Relaxed crystal structures

Zn4Se3S (P-43m), relaxed in r2SCAN+rVV10:
{"group": "P-43m", "cell": {"a": 5.572}, "sites": [["Zn", "4e", 0.2434, 0.2434, 0.2434], ["Se", "3c", 0, 0.5, 0.5], ["S", "1a", 0, 0, 0]]}

Zn3Al2Se6 (R3), relaxed in r2SCAN+rVV10:
{"group": "R3", "cell": {"a": 6.825, "c": 19.232}, "sites": [["Zn", "9b", 0.0052, 0.3146, 0], ["Al", "3a", 0, 0, 0.1645], ["Al", "3a", 0, 0, 0.5004], ["Se", "3a", 0, 0, 0.2901], ["Se", "3a", 0, 0, 0.6263], ["Se", "3a", 0, 0, 0.9464], ["Se", "9b", -0.0018, 0.3345, 0.1273]]}

Zn3Al2Se6 (C2), relaxed in r2SCAN+rVV10:
{"group": "C2", "cell": {"a": 12.516, "b": 5.531, "c": 7.838, "beta": 109.6}, "sites": [["Zn", "2b", 0, 0, 0.5], ["Zn", "4c", 0.3409, 0.0304, 0.6788], ["Al", "4c", 0.1661, 0.535, 0.8374], ["Se", "4c", 0.1602, 0.2623, 0.0738], ["Se", "4c", -0.005, 0.7887, 0.2287], ["Se", "4c", 0.1675, 0.2802, 0.5853]]}

Zn3Se2S (Cc), relaxed in r2SCAN+rVV10:
{"group": "Cc", "cell": {"a": 6.796, "b": 11.772, "c": 6.793, "beta": 109.45}, "sites": [["Zn", "4a", 0, 0.0774, 0], ["Zn", "4a", 0.0034, 0.2432, 0.5131], ["Zn", "4a", 0.0186, 0.4165, 0.0137], ["Se", "4a", 0.3816, 0.0841, 0.1335], ["Se", "4a", 0.3827, 0.2521, 0.6334], ["S", "4a", 0.3824, 0.4187, 0.1343]]}

ZnBeSe2 (I-42d), relaxed in r2SCAN+rVV10:
{"group": "I-42d", "cell": {"a": 5.414, "c": 10.67}, "sites": [["Zn", "4a", 0, 0, 0], ["Be", "4b", 0, 0, 0.5], ["Se", "8d", 0.2814, 0.25, 0.125]]}

MgCdZn2Se4 (I-4), relaxed in r2SCAN+rVV10:
{"group": "I-4", "cell": {"a": 5.851, "c": 11.542}, "sites": [["Zn", "2a", 0, 0, 0], ["Cd", "2b", 0, 0, 0.5], ["Zn", "2c", 0, 0.5, 0.25], ["Mg", "2d", 0, 0.5, 0.75], ["Se", "8g", 0.2279, 0.244, 0.1277]]}
